Relaxed structures: R-3m Bi4Se3(0001) on Im-3m W(110)

4 cells of Bi4Se3(0001) on 9 of W(110), with [10-10] along [1-12]; the film is strained by +4.5% and −4.0% in the plane and +0.1% along its normal. The learned potential PET-MAD placed the film on the substrate, for up to three pairs of terminations. DFT then relaxed up to 6 Å on each side of the interface, with the rest of the substrate held and the rest of the film rigid, and the same atoms of each slab alone.

The interface (16 Bi, 12 Se and 54 W atoms), relaxed in r2SCAN+rVV10:
82
Lattice="0 7.7376 0 -8.2069 0 0 0 0 38.4" pbc="T T F"
W -7.294 1.292 6.699
W -4.559 1.292 6.699
W -1.823 1.292 6.699
W -8.206 3.872 6.699
W -5.47 3.872 6.699
W -2.735 3.872 6.699
W -6.382 6.451 6.699
W -3.647 6.451 6.699
W -0.911 6.451 6.699
W -8.206 0.001 8.851
W -5.47 0.001 8.851
W -2.734 0.001 8.851
W -6.382 2.58 8.851
W -3.646 2.58 8.851
W -0.911 2.58 8.851
W -7.294 5.16 8.851
W -4.558 5.16 8.851
W -1.823 5.16 8.851
W -7.295 1.29 11.079
W -4.559 1.29 11.079
W -1.824 1.29 11.079
W -5.471 3.869 11.079
W -2.736 3.869 11.079
W 0 3.869 11.079
W -6.383 6.448 11.079
W -3.647 6.448 11.079
W -0.912 6.448 11.079
W -5.46 0.002 13.307
W -0.001 0.001 13.314
W -6.388 2.589 13.316
W -3.645 2.585 13.311
W -0.911 2.583 13.306
W -7.297 5.162 13.31
W -4.554 5.16 13.312
W -1.824 5.159 13.316
W -2.728 7.735 13.312
W -7.269 1.293 15.537
W -4.551 1.306 15.515
W -1.83 1.27 15.527
W -0.019 3.854 15.539
W -6.378 6.458 15.516
W -5.466 3.874 15.555
W -2.736 3.885 15.557
W -3.627 6.445 15.574
W -0.902 6.452 15.582
W -0.886 2.506 17.648
W -5.456 0.017 17.705
W -7.268 5.118 17.685
W -2.753 0.068 17.767
W -6.378 2.558 17.781
W -3.624 2.646 17.758
W -4.601 5.191 17.771
W -8.195 7.711 17.787
W -1.825 5.15 17.921
Se -8.083 3.607 19.643
Se -6.237 6.324 19.618
Se -3.356 4.272 19.774
Se -1.445 7.007 19.764
Bi -4.417 1.241 20.073
Bi -7.343 1.055 21.825
Bi -6.476 3.959 22.343
Bi -1.992 2.174 22.394
Se -0.487 4.014 24.047
Se -2.495 0.251 24.189
Se -4.484 3.904 24.211
Se -6.601 0.176 24.286
Bi -4.538 1.505 26.011
Bi -0.435 1.505 26.011
Bi -6.59 5.374 26.011
Bi -2.486 5.374 26.011
Se -6.592 2.881 27.503
Se -2.489 2.881 27.503
Se -4.54 6.75 27.503
Se -0.437 6.75 27.503
Bi -6.589 0.459 30.069
Bi -2.485 0.459 30.069
Bi -4.537 4.328 30.069
Bi -0.433 4.328 30.069
Bi -4.539 1.833 31.816
Bi -0.435 1.833 31.816
Bi -6.591 5.702 31.816
Bi -2.487 5.702 31.816

The strained slab of R-3m Bi4Se3(0001) alone (16 Bi and 12 Se atoms), relaxed in r2SCAN+rVV10:
28
Lattice="0 7.7376 0 -8.2069 0 0 0 0 24" pbc="T T F"
Se -4.528 1.411 6.478
Se -0.424 1.411 6.478
Se -6.58 5.281 6.478
Se -2.476 5.28 6.479
Bi -6.578 2.699 7.951
Bi -2.474 2.699 7.951
Bi -4.526 6.568 7.951
Bi -0.423 6.568 7.951
Se -6.581 0.272 9.834
Se -2.477 0.272 9.834
Se -4.529 4.14 9.834
Se -0.425 4.14 9.834
Bi -4.529 1.588 11.681
Bi -0.426 1.588 11.681
Bi -6.581 5.457 11.681
Bi -2.478 5.457 11.681
Se -6.583 2.964 13.172
Se -2.48 2.964 13.172
Se -4.532 6.833 13.172
Se -0.428 6.833 13.172
Bi -6.58 0.542 15.738
Bi -2.477 0.542 15.738
Bi -4.528 4.411 15.738
Bi -0.425 4.411 15.738
Bi -4.53 1.916 17.485
Bi -0.427 1.916 17.485
Bi -6.582 5.785 17.485
Bi -2.479 5.785 17.485

The interface (16 Bi, 12 Se and 54 W atoms), relaxed in r2SCAN+rVV10:
82
Lattice="0 7.7376 0 -8.2069 0 0 0 0 38.4" pbc="T T F"
W -7.294 1.292 6.933
W -4.559 1.292 6.933
W -1.823 1.292 6.933
W -8.206 3.872 6.933
W -5.47 3.872 6.933
W -2.735 3.872 6.933
W -6.382 6.451 6.933
W -3.647 6.451 6.933
W -0.911 6.451 6.933
W -8.206 0.001 9.084
W -5.47 0.001 9.084
W -2.734 0.001 9.084
W -6.382 2.58 9.084
W -3.646 2.58 9.084
W -0.911 2.58 9.084
W -7.294 5.16 9.084
W -4.558 5.16 9.084
W -1.823 5.16 9.084
W -7.295 1.29 11.312
W -4.559 1.29 11.312
W -1.824 1.29 11.312
W -5.471 3.869 11.312
W -2.736 3.869 11.312
W 0 3.869 11.312
W -6.383 6.448 11.312
W -3.647 6.448 11.312
W -0.912 6.448 11.312
W -8.206 0.001 13.541
W -5.471 0.001 13.542
W -2.735 -0.001 13.541
W -6.383 2.579 13.542
W -3.648 2.579 13.543
W -0.913 2.582 13.543
W -7.297 5.16 13.539
W -4.559 5.156 13.539
W -1.824 5.157 13.542
W -7.298 1.289 15.784
W -4.561 1.295 15.79
W -1.824 1.292 15.78
W -8.205 3.866 15.779
W -5.477 3.867 15.773
W -2.741 3.87 15.794
W -6.378 6.448 15.777
W -3.647 6.448 15.768
W -0.909 6.449 15.785
W -0.007 0.004 17.943
W -0.909 2.587 17.947
W -2.755 7.713 17.934
W -6.383 2.585 17.959
W -3.648 2.591 17.96
W -7.283 5.156 17.96
W -4.552 5.166 17.975
W -1.822 5.163 17.965
W -5.475 7.731 17.964
Bi -2.055 1.294 20.407
Bi -6.073 1.274 20.602
Bi -0.058 5.125 20.639
Bi -4.189 5.171 20.764
Bi -0.037 2.561 22.32
Bi -4.044 2.62 22.421
Bi -2.081 6.571 22.391
Bi -6.252 6.548 22.502
Se -6.195 4.188 24.813
Se -2.069 4.247 24.817
Se -4.128 0.303 24.873
Se -0.039 0.335 24.882
Bi -6.186 1.671 26.393
Bi -2.082 1.671 26.393
Bi -4.134 5.54 26.393
Bi -0.03 5.54 26.393
Se -4.132 3.049 28.197
Se -0.029 3.049 28.197
Se -6.184 6.918 28.197
Se -2.08 6.918 28.197
Bi -4.129 0.559 30.095
Bi -0.026 0.559 30.095
Bi -6.181 4.428 30.095
Bi -2.078 4.428 30.095
Se -6.184 1.884 31.549
Se -2.08 1.884 31.549
Se -4.132 5.753 31.549
Se -0.028 5.753 31.549

The strained slab of R-3m Bi4Se3(0001) alone (16 Bi and 12 Se atoms), relaxed in r2SCAN+rVV10:
28
Lattice="0 7.7376 0 -8.2069 0 0 0 0 24" pbc="T T F"
Bi -6.203 1.397 6.529
Bi -2.099 1.397 6.529
Bi -4.152 5.265 6.529
Bi -0.048 5.265 6.529
Bi -4.151 2.736 8.235
Bi -0.048 2.736 8.235
Bi -6.203 6.605 8.235
Bi -2.1 6.605 8.235
Se -4.149 0.324 10.818
Se -0.045 0.324 10.818
Se -6.2 4.192 10.818
Se -2.097 4.192 10.818
Bi -6.201 1.668 12.327
Bi -2.097 1.668 12.327
Bi -4.149 5.537 12.327
Bi -0.045 5.537 12.327
Se -4.147 3.046 14.132
Se -0.044 3.046 14.132
Se -6.199 6.915 14.132
Se -2.095 6.915 14.132
Bi -4.144 0.557 16.03
Bi -0.041 0.557 16.03
Bi -6.196 4.425 16.03
Bi -2.093 4.425 16.03
Se -6.199 1.881 17.483
Se -2.095 1.881 17.483
Se -4.147 5.75 17.483
Se -0.043 5.75 17.483
